Relaxed structures from a DFT study of HCOOH adsorbed on Si(110), with one H on each top Si atom

They can include metastable forms and reference structures, such as a clean host or a free molecule. Learned potentials proposed many of the starting structures, and made any amorphous part.

A slab (CH26O2Si60), relaxed in r2SCAN+rVV10 with the first 24 atoms held:
89
Lattice="11.531 0 0 0 10.8715 0 0 0 27" pbc="T T F"
H 0 0.874 5
H 3.844 0.874 5
H 7.687 0.874 5
H 1.922 3.203 5
H 5.766 3.203 5
H 9.609 3.203 5
H 0 6.309 5
H 3.844 6.309 5
H 7.687 6.309 5
H 1.922 8.639 5
H 5.766 8.639 5
H 9.609 8.639 5
Si 0 0 6.214
Si 3.844 0 6.214
Si 7.687 0 6.214
Si 1.922 4.077 6.214
Si 5.766 4.077 6.214
Si 9.609 4.077 6.214
Si 0 5.436 6.214
Si 3.844 5.436 6.214
Si 7.687 5.436 6.214
Si 1.922 9.513 6.214
Si 5.766 9.513 6.214
Si 9.609 9.513 6.214
Si 0 1.359 8.129
Si 3.844 1.358 8.129
Si 7.686 1.358 8.129
Si 1.922 2.717 8.128
Si 5.765 2.718 8.129
Si 9.609 2.716 8.126
Si 0 6.796 8.127
Si 3.844 6.795 8.129
Si 7.687 6.795 8.128
Si 1.922 8.154 8.129
Si 5.765 8.154 8.129
Si 9.608 8.154 8.129
Si 3.844 -0.001 10.049
Si 7.687 0 10.05
Si 11.529 -0.001 10.049
Si 1.922 4.077 10.046
Si 5.765 4.077 10.048
Si 9.608 4.079 10.041
Si 0 5.435 10.044
Si 3.843 5.436 10.049
Si 7.686 5.436 10.047
Si 1.921 9.513 10.049
Si 5.766 9.512 10.05
Si 9.608 9.511 10.05
Si 3.844 1.359 11.968
Si 7.688 1.361 11.969
Si 11.529 1.362 11.967
Si 1.922 2.717 11.965
Si 5.766 2.72 11.97
Si 9.609 2.724 11.961
Si 3.843 6.794 11.97
Si 7.686 6.788 11.971
Si 11.529 6.793 11.964
Si 1.92 8.153 11.969
Si 5.766 8.152 11.97
Si 9.606 8.151 11.97
Si 1.922 4.082 13.877
Si 5.765 4.084 13.883
Si 9.602 4.1 13.867
Si 0.005 5.43 13.878
Si 3.843 5.426 13.881
Si 7.679 5.437 13.897
Si 1.92 9.523 13.879
Si 5.765 9.521 13.879
Si 9.608 9.517 13.882
Si 3.844 10.864 13.878
Si 7.688 10.863 13.879
Si 11.527 10.863 13.876
H 9.603 3.168 15.045
H 3.842 0.866 15.091
H 7.689 0.865 15.093
H 11.528 0.866 15.092
H 1.916 3.205 15.089
H 5.76 3.207 15.093
H 0.013 6.314 15.082
H 3.838 6.299 15.095
H 7.674 6.323 15.095
H 5.766 8.649 15.094
H 9.61 8.643 15.096
H 1.918 8.651 15.093
H 10.763 3.57 16.502
O 9.533 5.445 17.107
O 11.204 3.939 17.289
C 10.511 5.023 17.661
H 10.973 5.472 18.551

A slab (CH26O2Si60), relaxed in r2SCAN+rVV10 with the first 24 atoms held:
89
Lattice="11.531 0 0 0 10.8715 0 0 0 27" pbc="T T F"
H 0 0.874 5
H 3.844 0.874 5
H 7.687 0.874 5
H 1.922 3.203 5
H 5.766 3.203 5
H 9.609 3.203 5
H 0 6.309 5
H 3.844 6.309 5
H 7.687 6.309 5
H 1.922 8.639 5
H 5.766 8.639 5
H 9.609 8.639 5
Si 0 0 6.214
Si 3.844 0 6.214
Si 7.687 0 6.214
Si 1.922 4.077 6.214
Si 5.766 4.077 6.214
Si 9.609 4.077 6.214
Si 0 5.436 6.214
Si 3.844 5.436 6.214
Si 7.687 5.436 6.214
Si 1.922 9.513 6.214
Si 5.766 9.513 6.214
Si 9.609 9.513 6.214
Si 0 1.359 8.129
Si 3.843 1.359 8.129
Si 7.687 1.359 8.129
Si 1.921 2.717 8.128
Si 5.766 2.717 8.127
Si 9.609 2.718 8.129
Si -0.001 6.795 8.129
Si 3.843 6.797 8.126
Si 7.687 6.796 8.128
Si 1.921 8.155 8.129
Si 5.765 8.155 8.129
Si 9.609 8.155 8.129
Si 0 0.001 10.05
Si 3.842 0.002 10.05
Si 7.686 0 10.05
Si 1.92 4.077 10.046
Si 5.765 4.078 10.045
Si 9.609 4.077 10.049
Si -0.001 5.436 10.048
Si 3.842 5.434 10.04
Si 7.687 5.436 10.047
Si 1.921 9.513 10.049
Si 5.764 9.513 10.049
Si 9.609 9.514 10.049
Si 0 1.361 11.97
Si 3.84 1.362 11.97
Si 7.685 1.36 11.969
Si 1.92 2.725 11.971
Si 5.763 2.72 11.965
Si 9.608 2.719 11.97
Si 0 6.793 11.97
Si 3.843 6.789 11.96
Si 7.687 6.795 11.966
Si 1.922 8.152 11.969
Si 5.763 8.151 11.967
Si 9.61 8.154 11.968
Si 1.912 4.075 13.897
Si 5.77 4.083 13.879
Si 9.608 4.087 13.882
Si -0.001 5.429 13.883
Si 3.836 5.413 13.867
Si 7.687 5.431 13.878
Si 1.922 9.521 13.879
Si 5.761 9.521 13.877
Si 9.609 9.521 13.878
Si 0 10.864 13.879
Si 3.842 10.868 13.882
Si 7.685 10.861 13.879
H 3.836 6.345 15.044
H 0 0.864 15.094
H 3.844 0.869 15.096
H 7.683 0.862 15.093
H 1.907 3.188 15.094
H 5.777 3.2 15.083
H 9.604 3.213 15.095
H 7.681 6.307 15.09
H 11.526 6.306 15.093
H 1.923 8.648 15.093
H 5.762 8.647 15.092
H 9.608 8.647 15.092
H 4.976 5.943 16.506
O 3.731 4.077 17.109
O 5.41 5.572 17.296
C 4.709 4.495 17.667
H 5.164 4.044 18.559

A slab (CH26O2Si60), relaxed in r2SCAN+rVV10 with the first 24 atoms held:
89
Lattice="11.531 0 0 0 10.8715 0 0 0 27" pbc="T T F"
H 0 0.874 5
H 3.844 0.874 5
H 7.687 0.874 5
H 1.922 3.203 5
H 5.766 3.203 5
H 9.609 3.203 5
H 0 6.309 5
H 3.844 6.309 5
H 7.687 6.309 5
H 1.922 8.639 5
H 5.766 8.639 5
H 9.609 8.639 5
Si 0 0 6.214
Si 3.844 0 6.214
Si 7.687 0 6.214
Si 1.922 4.077 6.214
Si 5.766 4.077 6.214
Si 9.609 4.077 6.214
Si 0 5.436 6.214
Si 3.844 5.436 6.214
Si 7.687 5.436 6.214
Si 1.922 9.513 6.214
Si 5.766 9.513 6.214
Si 9.609 9.513 6.214
Si 0.001 1.36 8.128
Si 3.844 1.36 8.129
Si 7.687 1.36 8.128
Si 1.922 2.719 8.129
Si 5.766 2.719 8.129
Si 9.609 2.717 8.127
Si 0 6.795 8.129
Si 3.844 6.794 8.129
Si 7.687 6.795 8.129
Si 1.922 8.153 8.129
Si 5.765 8.153 8.129
Si 9.609 8.153 8.128
Si 3.844 0 10.048
Si 1.921 4.077 10.049
Si 5.766 4.078 10.049
Si 9.609 4.078 10.045
Si -0.001 5.438 10.05
Si 3.843 5.436 10.049
Si 1.922 9.512 10.048
Si 5.765 9.512 10.048
Si 9.609 9.512 10.045
Si 0 10.87 10.045
Si 7.687 10.87 10.044
Si 7.688 5.438 10.05
Si 0.001 1.349 11.969
Si 3.843 1.358 11.968
Si 7.686 1.351 11.965
Si 1.919 2.715 11.967
Si 5.767 2.715 11.967
Si 9.61 2.708 11.957
Si 3.843 6.796 11.969
Si 7.692 6.801 11.968
Si 11.527 6.803 11.967
Si 1.921 8.157 11.971
Si 5.766 8.154 11.969
Si 9.609 8.171 11.976
Si 1.922 4.083 13.877
Si 5.766 4.083 13.877
Si 9.61 4.093 13.852
Si 0.004 5.431 13.876
Si 3.844 5.426 13.878
Si 7.684 5.43 13.877
Si 1.92 9.524 13.883
Si 5.764 9.522 13.88
Si 9.61 9.52 13.905
Si 3.842 10.864 13.879
Si 7.687 10.861 13.881
Si 11.529 10.865 13.891
H 0.018 0.892 15.085
H 3.845 0.869 15.091
H 7.654 0.892 15.073
H 1.917 3.213 15.093
H 5.771 3.212 15.093
H 9.621 3.213 15.066
H 3.844 6.296 15.094
H 7.695 6.293 15.097
H 11.523 6.295 15.096
H 1.925 8.647 15.094
H 5.763 8.647 15.093
H 9.606 8.606 15.082
H 9.234 2.023 16.532
O 9.589 10.635 17.016
O 9.087 1.913 17.488
C 9.281 0.626 17.793
H 9.117 0.472 18.868

A slab (CH26O2Si60), relaxed in r2SCAN+rVV10 with the first 24 atoms held:
89
Lattice="11.531 0 0 0 10.8715 0 0 0 27" pbc="T T F"
H 0 0.874 5
H 3.844 0.874 5
H 7.687 0.874 5
H 1.922 3.203 5
H 5.766 3.203 5
H 9.609 3.203 5
H 0 6.309 5
H 3.844 6.309 5
H 7.687 6.309 5
H 1.922 8.639 5
H 5.766 8.639 5
H 9.609 8.639 5
Si 0 0 6.214
Si 3.844 0 6.214
Si 7.687 0 6.214
Si 1.922 4.077 6.214
Si 5.766 4.077 6.214
Si 9.609 4.077 6.214
Si 0 5.436 6.214
Si 3.844 5.436 6.214
Si 7.687 5.436 6.214
Si 1.922 9.513 6.214
Si 5.766 9.513 6.214
Si 9.609 9.513 6.214
Si 0 1.358 8.129
Si 3.844 1.359 8.128
Si 7.688 1.358 8.129
Si 1.921 2.717 8.128
Si 5.766 2.717 8.127
Si 9.61 2.717 8.129
Si 0 6.796 8.129
Si 3.844 6.796 8.127
Si 7.688 6.796 8.129
Si 1.922 8.154 8.129
Si 5.766 8.154 8.129
Si 9.61 8.155 8.13
Si 3.844 0 10.047
Si 7.687 0 10.05
Si 1.922 4.078 10.045
Si 5.766 4.079 10.043
Si 9.61 4.077 10.048
Si 0 5.437 10.048
Si 3.843 5.436 10.043
Si 7.688 5.436 10.047
Si 1.923 9.511 10.05
Si 5.765 9.512 10.05
Si 9.61 9.514 10.05
Si 0.002 0.001 10.05
Si 0.004 1.363 11.969
Si 3.841 1.364 11.964
Si 7.687 1.362 11.968
Si 1.923 2.729 11.97
Si 5.764 2.722 11.964
Si 9.61 2.719 11.968
Si 0.002 6.792 11.971
Si 3.844 6.78 11.969
Si 7.688 6.796 11.967
Si 1.926 8.148 11.968
Si 5.761 8.148 11.967
Si 9.611 8.154 11.969
Si 1.924 4.086 13.892
Si 5.763 4.101 13.867
Si 9.611 4.085 13.88
Si 0.002 5.427 13.885
Si 3.838 5.439 13.903
Si 7.693 5.431 13.88
Si 1.921 9.518 13.878
Si 5.765 9.518 13.877
Si 9.61 9.523 13.879
Si 0.003 10.864 13.878
Si 3.843 10.86 13.867
Si 7.686 10.863 13.876
H 0.004 0.863 15.093
H 3.839 0.86 15.083
H 7.681 0.863 15.092
H 1.909 3.183 15.082
H 5.8 3.199 15.066
H 9.606 3.21 15.092
H 7.688 6.303 15.094
H 11.526 6.304 15.096
H 3.852 6.359 15.073
H 1.926 8.65 15.095
H 5.763 8.651 15.094
H 9.609 8.652 15.093
H 4.692 2.566 16.498
O 3.552 4.501 17.1
O 4.337 2.408 17.392
C 3.678 3.509 17.764
H 3.264 3.372 18.773

A slab (CH26O2Si60), relaxed in r2SCAN+rVV10 with the first 24 atoms held:
89
Lattice="11.531 0 0 0 10.8715 0 0 0 27" pbc="T T F"
H 0 0.874 5
H 3.844 0.874 5
H 7.687 0.874 5
H 1.922 3.203 5
H 5.766 3.203 5
H 9.609 3.203 5
H 0 6.309 5
H 3.844 6.309 5
H 7.687 6.309 5
H 1.922 8.639 5
H 5.766 8.639 5
H 9.609 8.639 5
Si 0 0 6.214
Si 3.844 0 6.214
Si 7.687 0 6.214
Si 1.922 4.077 6.214
Si 5.766 4.077 6.214
Si 9.609 4.077 6.214
Si 0 5.436 6.214
Si 3.844 5.436 6.214
Si 7.687 5.436 6.214
Si 1.922 9.513 6.214
Si 5.766 9.513 6.214
Si 9.609 9.513 6.214
Si 0.001 1.36 8.129
Si 3.844 1.361 8.126
Si 7.687 1.36 8.129
Si 1.921 2.719 8.13
Si 5.766 2.719 8.13
Si 9.609 2.717 8.129
Si -0.001 6.795 8.128
Si 3.844 6.794 8.13
Si 7.688 6.795 8.128
Si 1.922 8.153 8.127
Si 5.766 8.153 8.128
Si 9.609 8.155 8.129
Si 0.001 0.002 10.049
Si 7.687 0.002 10.049
Si 9.609 4.076 10.048
Si -0.001 5.435 10.046
Si 3.844 5.434 10.049
Si 7.688 5.436 10.047
Si 1.921 9.512 10.046
Si 5.765 9.513 10.046
Si 9.61 9.516 10.046
Si 3.842 10.869 10.041
Si 1.92 4.077 10.051
Si 5.767 4.077 10.051
Si 0.001 1.359 11.97
Si 3.843 1.366 11.952
Si 7.685 1.365 11.967
Si 1.92 2.723 11.975
Si 5.765 2.725 11.977
Si 9.611 2.72 11.971
Si 3.842 6.785 11.973
Si 7.69 6.798 11.964
Si 11.529 6.795 11.963
Si 1.924 8.148 11.961
Si 5.761 8.147 11.96
Si 9.61 8.157 11.964
Si 3.839 0.011 13.863
Si 1.919 4.086 13.891
Si 5.771 4.086 13.894
Si 9.609 4.094 13.877
Si 0.001 5.434 13.875
Si 3.845 5.423 13.889
Si 7.686 5.435 13.875
Si 1.926 9.515 13.871
Si 5.759 9.519 13.869
Si 9.615 9.518 13.879
Si 0.005 10.861 13.88
Si 7.69 10.854 13.867
H 0.005 0.86 15.096
H 7.694 0.855 15.088
O 3.833 1.073 15.145
H 1.895 3.219 15.105
H 5.795 3.221 15.108
H 9.608 3.22 15.091
H 3.843 6.309 15.094
H 7.695 6.314 15.085
H 11.526 6.313 15.085
H 1.924 8.641 15.086
H 5.771 8.649 15.088
H 9.607 8.645 15.092
C 4.066 0.669 16.487
H 5.997 0.68 16.452
H 3.983 10.445 16.563
O 5.297 1.121 16.948
H 3.311 1.143 17.115

A slab (CH26O2Si60), relaxed in r2SCAN+rVV10 with the first 24 atoms held:
89
Lattice="11.531 0 0 0 10.8715 0 0 0 27" pbc="T T F"
H 0 0.874 5
H 3.844 0.874 5
H 7.687 0.874 5
H 1.922 3.203 5
H 5.766 3.203 5
H 9.609 3.203 5
H 0 6.309 5
H 3.844 6.309 5
H 7.687 6.309 5
H 1.922 8.639 5
H 5.766 8.639 5
H 9.609 8.639 5
Si 0 0 6.214
Si 3.844 0 6.214
Si 7.687 0 6.214
Si 1.922 4.077 6.214
Si 5.766 4.077 6.214
Si 9.609 4.077 6.214
Si 0 5.436 6.214
Si 3.844 5.436 6.214
Si 7.687 5.436 6.214
Si 1.922 9.513 6.214
Si 5.766 9.513 6.214
Si 9.609 9.513 6.214
Si -0.001 1.361 8.128
Si 3.844 1.362 8.128
Si 7.687 1.359 8.129
Si 1.921 2.72 8.131
Si 5.766 2.719 8.128
Si 9.609 2.719 8.129
Si -0.001 6.793 8.131
Si 3.844 6.793 8.131
Si 7.688 6.795 8.129
Si 1.922 8.15 8.123
Si 5.765 8.153 8.129
Si 9.61 8.153 8.128
Si 0 0.002 10.046
Si 3.844 0.002 10.046
Si 5.766 4.077 10.046
Si 9.61 4.075 10.05
Si 7.688 5.436 10.05
Si 1.922 9.518 10.031
Si 5.764 9.512 10.049
Si 9.611 9.512 10.046
Si 7.687 10.868 10.046
Si 1.921 4.078 10.052
Si 3.844 5.436 10.053
Si 11.53 5.437 10.054
Si 1.924 8.157 11.943
Si 0.003 1.346 11.975
Si 3.839 1.362 11.964
Si 7.687 1.354 11.964
Si 1.916 2.72 11.974
Si 5.767 2.713 11.961
Si 9.612 2.708 11.964
Si 0 6.8 11.974
Si 3.844 6.795 11.975
Si 7.687 6.796 11.97
Si 5.764 8.155 11.971
Si 9.608 8.158 11.969
Si 1.923 4.089 13.888
Si 5.765 4.076 13.87
Si 9.609 4.076 13.871
Si 3.849 5.426 13.887
Si 7.687 5.419 13.873
Si 11.526 5.424 13.882
Si 1.928 9.503 13.859
Si 5.762 9.524 13.881
Si 9.607 9.527 13.879
Si 0.007 10.858 13.901
Si 3.842 10.87 13.879
Si 7.684 10.865 13.879
H 0.004 0.887 15.092
H 3.85 0.881 15.088
H 7.686 0.87 15.09
H 1.918 3.213 15.099
H 5.771 3.203 15.084
H 9.607 3.207 15.088
H 3.88 6.281 15.109
H 7.688 6.287 15.092
H 11.495 6.281 15.108
O 1.978 8.375 15.089
H 9.573 8.634 15.081
H 5.763 8.652 15.096
H 11.404 8.414 16.51
C 1.782 8.686 16.452
O 0.482 9.136 16.706
H 2.446 9.497 16.769
H 2.012 7.771 17.006

A slab (CH26O2Si60), relaxed in r2SCAN+rVV10 with the first 24 atoms held:
89
Lattice="11.531 0 0 0 10.8715 0 0 0 27" pbc="T T F"
H 0 0.874 5
H 3.844 0.874 5
H 7.687 0.874 5
H 1.922 3.203 5
H 5.766 3.203 5
H 9.609 3.203 5
H 0 6.309 5
H 3.844 6.309 5
H 7.687 6.309 5
H 1.922 8.639 5
H 5.766 8.639 5
H 9.609 8.639 5
Si 0 0 6.214
Si 3.844 0 6.214
Si 7.687 0 6.214
Si 1.922 4.077 6.214
Si 5.766 4.077 6.214
Si 9.609 4.077 6.214
Si 0 5.436 6.214
Si 3.844 5.436 6.214
Si 7.687 5.436 6.214
Si 1.922 9.513 6.214
Si 5.766 9.513 6.214
Si 9.609 9.513 6.214
Si 0 1.359 8.129
Si 3.843 1.358 8.13
Si 7.688 1.358 8.13
Si 1.923 2.718 8.129
Si 5.766 2.715 8.124
Si 9.609 2.717 8.129
Si 0 6.794 8.129
Si 3.843 6.796 8.129
Si 7.688 6.797 8.127
Si 1.921 8.154 8.128
Si 5.766 8.155 8.13
Si 9.61 8.154 8.128
Si -0.001 0.002 10.049
Si 1.922 4.076 10.048
Si 5.768 4.08 10.037
Si 9.608 4.075 10.049
Si -0.001 5.433 10.046
Si 3.844 5.435 10.047
Si 7.689 5.437 10.043
Si 1.921 9.513 10.048
Si 5.765 9.515 10.05
Si 9.61 9.512 10.046
Si 3.842 0.001 10.053
Si 7.689 0 10.051
Si 5.768 2.714 11.948
Si 3.843 1.359 11.975
Si 7.69 1.356 11.974
Si 11.528 1.36 11.971
Si 1.921 2.716 11.968
Si 9.607 2.722 11.974
Si 3.848 6.8 11.964
Si 7.686 6.793 11.963
Si 11.529 6.789 11.966
Si 1.919 8.149 11.964
Si 5.77 8.159 11.972
Si 9.609 8.15 11.963
Si 1.914 4.087 13.876
Si 5.77 4.064 13.862
Si 9.599 4.089 13.888
Si 3.845 5.42 13.867
Si 7.679 5.435 13.881
Si 11.523 5.428 13.881
Si 1.92 9.513 13.872
Si 5.766 9.526 13.886
Si 9.607 9.513 13.874
Si 3.838 10.86 13.886
Si 7.692 10.864 13.89
Si 11.529 10.856 13.876
H 3.808 0.847 15.107
H 0.001 0.854 15.092
H 7.713 0.858 15.106
O 5.755 2.986 15.13
H 1.919 3.213 15.09
H 9.604 3.214 15.099
H 0.002 6.305 15.091
H 3.847 6.29 15.092
H 7.681 6.329 15.079
H 1.918 8.638 15.085
H 5.763 8.645 15.095
H 9.614 8.637 15.086
C 5.331 3.342 16.433
H 4.24 3.463 16.434
H 5.466 5.269 16.63
O 5.964 4.495 16.914
H 5.622 2.522 17.088
